Relaxed structures: F-43m BP(110) on I-42d CdSnAs2(101)

6 cells of BP(110) on 2 of CdSnAs2(101), with [1-10] along [010]; the film is strained by −0.9% and −4.4% in the plane and +0.7% along its normal. The learned potential PET-MAD placed the film on the substrate, for up to three pairs of terminations. DFT then relaxed up to 6 Å on each side of the interface, with the rest of the substrate held and the rest of the film rigid, and the same atoms of each slab alone.

The interface (40 As, 84 B, 20 Cd, 84 P and 20 Sn atoms), relaxed in r2SCAN+rVV10:
248
Lattice="6.1211 0 0 0 13.4611 0 0 0 64" pbc="T T F"
As 1.148 8.456 6.806
Cd 3.025 6.881 7.355
Cd 2.562 10.242 8.121
As 1.318 12.565 8.255
As 4.818 5.41 8.399
Sn 0.035 7.612 9.011
As 1.47 3.097 9.404
Sn 2.725 0.868 9.522
As 4.593 9.656 9.706
Sn 6.073 11.713 10.341
Sn 3.098 4.95 10.362
As 4.674 0.35 11.11
As 1.562 6.989 11.071
Cd 0.124 2.456 11.647
Cd 3.043 9.055 11.757
As 4.587 4.358 12.428
As 1.493 11.103 12.396
Cd 0 6.389 13.09
Cd 3.061 13.119 13.09
As 1.53 1.701 13.796
As 4.591 8.432 13.796
Sn 3.061 3.719 14.453
Sn 0 10.45 14.453
As 1.558 5.75 15.134
As 4.618 12.48 15.134
Sn 0 1.05 15.816
Sn 3.061 7.78 15.816
As 4.591 3.068 16.473
As 1.53 9.799 16.473
Cd 0 5.111 17.179
Cd 3.061 11.842 17.179
As 1.503 0.411 17.86
As 4.563 7.142 17.86
Cd 3.061 2.442 18.541
Cd 0 9.172 18.541
As 1.53 4.485 19.247
As 4.591 11.215 19.247
Sn 3.061 6.503 19.904
Sn 0 13.233 19.904
As 4.618 1.803 20.586
As 1.558 8.533 20.586
Sn 0 3.833 21.267
Sn 3.061 10.564 21.267
As 4.591 5.851 21.924
As 1.53 12.582 21.924
Cd 3.061 1.164 22.63
Cd 0 7.894 22.63
As 1.503 3.194 23.312
As 4.563 9.925 23.312
Cd 3.061 5.225 23.993
Cd 0 11.956 23.993
As 4.591 0.537 24.699
As 1.53 7.268 24.699
Sn 0 2.555 25.356
Sn 3.061 9.286 25.356
As 4.618 4.586 26.037
As 1.558 11.317 26.037
Sn 0 6.617 26.719
Sn 3.061 13.347 26.719
As 1.53 1.904 27.376
As 4.591 8.635 27.376
Cd 3.061 3.947 28.082
Cd 0 10.678 28.082
As 1.531 6.02 28.702
As 4.544 12.685 28.785
Cd 0.042 1.205 29.448
Cd 3.166 7.944 29.546
As 4.638 3.262 30.083
As 1.612 10.055 30.121
Sn 6.094 5.382 30.679
Sn 3.071 12.127 30.89
As 1.498 0.636 31.58
Sn 5.808 9.431 31.705
As 4.522 7.212 31.766
Sn 2.962 2.807 32.057
As 1.88 5.155 32.464
As 4.362 11.158 32.982
Cd 5.883 13.247 33.413
Cd 0.134 3.93 33.819
As 4.576 2.076 33.977
P 2.813 0.369 35.914
P 2.792 4.985 35.914
P 2.794 9.405 35.9
P 5.854 9.423 35.891
P 5.854 0.407 36.022
B 4.312 1.572 36.02
P 5.879 5.07 36.077
B 1.304 1.356 36.386
B 4.291 5.978 36.426
B 1.268 10.381 36.412
B 4.318 10.395 36.391
B 1.32 6 36.464
P 4.325 2.744 37.587
P 1.285 2.772 37.665
B 2.814 3.912 37.667
B 5.855 3.88 37.691
P 1.285 7.345 37.745
P 4.32 7.33 37.724
B 5.859 8.444 37.694
B 2.804 8.468 37.719
P 1.268 11.748 37.721
P 4.313 11.757 37.714
B 2.78 12.89 37.688
B 5.857 12.862 37.718
P 2.799 0.535 39.292
P 5.855 0.538 39.297
B 1.269 1.678 39.316
B 4.325 1.686 39.265
P 2.804 5.016 39.289
P 5.859 5.013 39.297
B 1.271 6.163 39.326
B 4.332 6.166 39.321
P 2.801 9.535 39.333
P 5.855 9.528 39.318
B 1.266 10.662 39.349
B 4.327 10.669 39.347
P 1.268 2.788 40.918
P 4.328 2.781 40.898
B 2.8 3.931 40.916
B 5.857 3.929 40.92
P 1.268 7.272 40.928
P 4.329 7.272 40.926
B 2.799 8.415 40.927
B 5.858 8.416 40.922
P 1.266 11.777 40.934
P 4.329 11.776 40.935
B 2.799 12.916 40.923
B 5.857 12.919 40.926
P 2.798 0.546 42.533
P 5.859 0.546 42.533
B 1.267 1.692 42.533
B 4.328 1.692 42.533
P 2.798 5.033 42.533
P 5.859 5.033 42.533
B 1.267 6.179 42.533
B 4.328 6.179 42.533
P 2.798 9.52 42.533
P 5.859 9.52 42.533
B 1.267 10.666 42.533
B 4.328 10.666 42.533
P 1.268 2.789 44.144
P 4.329 2.789 44.144
B 2.797 3.936 44.144
B 5.858 3.936 44.144
P 1.268 7.276 44.144
P 4.329 7.276 44.144
B 2.797 8.423 44.144
B 5.858 8.423 44.144
P 1.268 11.763 44.144
P 4.329 11.763 44.144
B 2.797 12.91 44.144
B 5.858 12.91 44.144
P 2.798 0.546 45.755
P 5.859 0.546 45.755
B 1.267 1.692 45.755
B 4.328 1.692 45.755
P 2.798 5.033 45.755
P 5.859 5.033 45.755
B 1.267 6.179 45.755
B 4.328 6.179 45.755
P 2.798 9.52 45.755
P 5.859 9.52 45.755
B 1.267 10.666 45.755
B 4.328 10.666 45.755
P 1.268 2.789 47.367
P 4.329 2.789 47.367
B 2.797 3.936 47.367
B 5.858 3.936 47.367
P 1.268 7.276 47.367
P 4.329 7.276 47.367
B 2.797 8.423 47.367
B 5.858 8.423 47.367
P 1.268 11.763 47.367
P 4.329 11.763 47.367
B 2.797 12.91 47.367
B 5.858 12.91 47.367
P 2.798 0.546 48.978
P 5.859 0.546 48.978
B 1.267 1.692 48.978
B 4.328 1.692 48.978
P 2.798 5.033 48.978
P 5.859 5.033 48.978
B 1.267 6.179 48.978
B 4.328 6.179 48.978
P 2.798 9.52 48.978
P 5.859 9.52 48.978
B 1.267 10.666 48.978
B 4.328 10.666 48.978
P 1.268 2.789 50.589
P 4.329 2.789 50.589
B 2.797 3.936 50.589
B 5.858 3.936 50.589
P 1.268 7.276 50.589
P 4.329 7.276 50.589
B 2.797 8.423 50.589
B 5.858 8.423 50.589
P 1.268 11.763 50.589
P 4.329 11.763 50.589
B 2.797 12.91 50.589
B 5.858 12.91 50.589
P 2.798 0.546 52.2
P 5.859 0.546 52.2
B 1.267 1.692 52.201
B 4.328 1.692 52.201
P 2.798 5.033 52.2
P 5.859 5.033 52.2
B 1.267 6.179 52.201
B 4.328 6.179 52.201
P 2.798 9.52 52.2
P 5.859 9.52 52.2
B 1.267 10.666 52.201
B 4.328 10.666 52.201
P 1.271 2.784 53.817
P 4.332 2.784 53.817
B 2.801 3.934 53.799
B 5.862 3.934 53.799
P 1.271 7.271 53.817
P 4.332 7.271 53.817
B 2.801 8.421 53.799
B 5.862 8.421 53.799
P 1.271 11.758 53.817
P 4.332 11.758 53.817
B 2.801 12.908 53.799
B 5.862 12.908 53.799
P 2.801 0.559 55.42
P 5.862 0.559 55.42
B 1.271 1.69 55.447
B 4.332 1.69 55.447
P 2.801 5.046 55.42
P 5.862 5.046 55.42
B 1.271 6.177 55.447
B 4.332 6.177 55.447
P 2.801 9.534 55.42
P 5.862 9.534 55.42
B 1.271 10.664 55.447
B 4.332 10.664 55.447
B 2.799 3.672 56.708
B 5.859 3.672 56.708
B 2.799 8.159 56.708
B 5.859 8.159 56.708
B 2.799 12.646 56.708
B 5.859 12.646 56.708
P 1.269 2.708 57.205
P 4.329 2.708 57.205
P 1.269 7.195 57.205
P 4.329 7.195 57.205
P 1.269 11.682 57.205
P 4.329 11.682 57.205

The slab of I-42d CdSnAs2(101) alone (40 As, 20 Cd and 20 Sn atoms), relaxed in r2SCAN+rVV10:
80
Lattice="6.1211 0 0 0 13.4611 0 0 0 40.96" pbc="T T F"
As 1.148 8.456 6.705
Cd 3.025 6.881 7.254
Cd 2.562 10.242 8.02
As 1.318 12.565 8.154
As 4.818 5.41 8.298
Sn 0.035 7.612 8.91
As 1.47 3.097 9.303
Sn 2.725 0.868 9.421
As 4.593 9.656 9.605
Sn 6.073 11.713 10.24
Sn 3.098 4.95 10.261
As 4.674 0.35 11.009
As 1.562 6.989 10.97
Cd 0.124 2.456 11.546
Cd 3.043 9.055 11.656
As 4.587 4.358 12.326
As 1.493 11.103 12.295
Cd 0 6.389 12.989
Cd 3.061 13.119 12.989
As 1.53 1.701 13.695
As 4.591 8.432 13.695
Sn 3.061 3.719 14.352
Sn 0 10.45 14.352
As 1.558 5.75 15.033
As 4.618 12.48 15.033
Sn 0 1.05 15.715
Sn 3.061 7.78 15.715
As 4.591 3.068 16.372
As 1.53 9.799 16.372
Cd 0 5.111 17.078
Cd 3.061 11.842 17.078
As 1.503 0.411 17.759
As 4.563 7.142 17.759
Cd 3.061 2.442 18.441
Cd 0 9.172 18.441
As 1.53 4.485 19.146
As 4.591 11.215 19.146
Sn 3.061 6.503 19.803
Sn 0 13.233 19.803
As 4.618 1.803 20.485
As 1.558 8.533 20.485
Sn 0 3.833 21.166
Sn 3.061 10.564 21.166
As 4.591 5.851 21.823
As 1.53 12.582 21.823
Cd 3.061 1.164 22.529
Cd 0 7.894 22.529
As 1.503 3.194 23.211
As 4.563 9.925 23.211
Cd 3.061 5.225 23.892
Cd 0 11.956 23.892
As 4.591 0.537 24.598
As 1.53 7.268 24.598
Sn 0 2.555 25.255
Sn 3.061 9.286 25.255
As 4.618 4.586 25.937
As 1.558 11.317 25.937
Sn 0 6.617 26.618
Sn 3.061 13.347 26.618
As 1.53 1.904 27.275
As 4.591 8.635 27.275
Cd 3.061 3.947 27.981
Cd 0 10.678 27.981
As 1.514 5.984 28.649
As 4.543 12.695 28.676
Cd 6.109 1.278 29.319
Cd 3.198 7.871 29.428
As 4.614 3.334 30.014
As 1.622 9.985 29.967
Sn 0.035 5.362 30.71
Sn 3.003 12.096 30.72
As 1.526 0.675 31.382
Sn 5.761 9.477 31.507
As 4.544 7.232 31.671
Sn 3.085 2.714 32.067
As 1.749 4.917 32.681
As 4.372 11.233 32.796
Cd 5.603 0.105 32.949
Cd 6.074 3.463 33.732
As 4.2 1.891 34.286

The strained slab of F-43m BP(110) alone (84 B and 84 P atoms), relaxed in r2SCAN+rVV10:
168
Lattice="6.1211 0 0 0 13.4611 0 0 0 34.56" pbc="T T F"
P 2.801 0.434 6.626
P 5.862 0.434 6.626
P 2.801 4.92 6.625
P 5.862 4.921 6.625
P 2.801 9.408 6.626
P 5.862 9.407 6.625
B 1.271 1.401 7.135
B 4.332 1.401 7.135
B 1.271 5.888 7.135
B 4.331 5.888 7.134
B 1.27 10.374 7.135
B 4.332 10.374 7.135
P 1.271 2.789 8.418
P 4.332 2.789 8.418
B 2.801 3.917 8.404
B 5.862 3.917 8.404
P 1.271 7.275 8.418
P 4.332 7.275 8.418
B 2.801 8.404 8.405
B 5.862 8.404 8.404
P 1.272 11.762 8.418
P 4.331 11.762 8.418
B 2.801 12.892 8.405
B 5.862 12.89 8.405
P 2.802 0.531 10.022
P 5.862 0.531 10.021
B 1.271 1.675 10.046
B 4.332 1.675 10.046
P 2.802 5.017 10.022
P 5.862 5.018 10.021
B 1.272 6.161 10.046
B 4.332 6.161 10.046
P 2.802 9.505 10.021
P 5.862 9.504 10.021
B 1.271 10.648 10.046
B 4.332 10.648 10.046
P 1.271 2.78 11.646
P 4.332 2.78 11.646
B 2.801 3.922 11.641
B 5.862 3.923 11.641
P 1.271 7.267 11.645
P 4.331 7.267 11.646
B 2.801 8.409 11.641
B 5.862 8.409 11.641
P 1.271 11.754 11.646
P 4.331 11.754 11.646
B 2.801 12.896 11.641
B 5.862 12.896 11.641
P 2.801 0.533 13.252
P 5.862 0.533 13.252
B 1.27 1.679 13.252
B 4.331 1.679 13.252
P 2.801 5.02 13.252
P 5.862 5.02 13.252
B 1.27 6.166 13.252
B 4.331 6.166 13.252
P 2.801 9.507 13.252
P 5.862 9.507 13.252
B 1.27 10.653 13.252
B 4.331 10.653 13.252
P 1.271 2.776 14.863
P 4.332 2.776 14.863
B 2.8 3.923 14.864
B 5.861 3.923 14.864
P 1.271 7.263 14.863
P 4.332 7.263 14.863
B 2.8 8.41 14.864
B 5.861 8.41 14.864
P 1.271 11.75 14.863
P 4.332 11.75 14.863
B 2.8 12.897 14.864
B 5.861 12.897 14.864
P 2.801 0.533 16.475
P 5.862 0.533 16.475
B 1.27 1.679 16.475
B 4.331 1.679 16.475
P 2.801 5.02 16.475
P 5.862 5.02 16.475
B 1.27 6.166 16.475
B 4.331 6.166 16.475
P 2.801 9.507 16.475
P 5.862 9.507 16.475
B 1.27 10.653 16.475
B 4.331 10.653 16.475
P 1.271 2.776 18.086
P 4.332 2.776 18.086
B 2.8 3.923 18.086
B 5.861 3.923 18.086
P 1.271 7.263 18.086
P 4.332 7.263 18.086
B 2.8 8.41 18.086
B 5.861 8.41 18.086
P 1.271 11.75 18.086
P 4.332 11.75 18.086
B 2.8 12.897 18.086
B 5.861 12.897 18.086
P 2.801 0.533 19.697
P 5.862 0.533 19.697
B 1.27 1.679 19.697
B 4.331 1.679 19.697
P 2.801 5.02 19.697
P 5.862 5.02 19.697
B 1.27 6.166 19.697
B 4.331 6.166 19.697
P 2.801 9.507 19.697
P 5.862 9.507 19.697
B 1.27 10.653 19.697
B 4.331 10.653 19.697
P 1.271 2.776 21.308
P 4.332 2.776 21.308
B 2.8 3.923 21.309
B 5.861 3.923 21.309
P 1.271 7.263 21.308
P 4.332 7.263 21.308
B 2.8 8.41 21.309
B 5.861 8.41 21.309
P 1.271 11.75 21.308
P 4.332 11.75 21.308
B 2.8 12.897 21.309
B 5.861 12.897 21.309
P 2.801 0.533 22.92
P 5.862 0.533 22.92
B 1.27 1.679 22.92
B 4.331 1.679 22.92
P 2.801 5.02 22.92
P 5.862 5.02 22.92
B 1.27 6.166 22.92
B 4.331 6.166 22.92
P 2.801 9.507 22.92
P 5.862 9.507 22.92
B 1.27 10.653 22.92
B 4.331 10.653 22.92
P 1.274 2.771 24.536
P 4.335 2.771 24.536
B 2.804 3.921 24.518
B 5.865 3.921 24.518
P 1.274 7.258 24.536
P 4.335 7.258 24.536
B 2.804 8.408 24.518
B 5.865 8.408 24.518
P 1.274 11.745 24.536
P 4.335 11.745 24.536
B 2.804 12.895 24.518
B 5.865 12.895 24.518
P 2.804 0.547 26.139
P 5.865 0.547 26.139
P 2.804 5.034 26.139
P 5.865 5.034 26.139
P 2.804 9.521 26.139
P 5.865 9.521 26.139
B 1.274 1.677 26.166
B 4.334 1.677 26.166
B 1.274 6.164 26.166
B 4.334 6.164 26.166
B 1.274 10.651 26.166
B 4.334 10.651 26.166
B 2.801 3.659 27.427
B 5.862 3.659 27.427
B 2.801 8.146 27.427
B 5.862 8.146 27.427
B 2.801 12.633 27.427
B 5.862 12.633 27.427
P 1.272 2.695 27.924
P 4.332 2.695 27.924
P 1.272 7.182 27.924
P 4.332 7.182 27.924
P 1.272 11.669 27.924
P 4.332 11.669 27.924
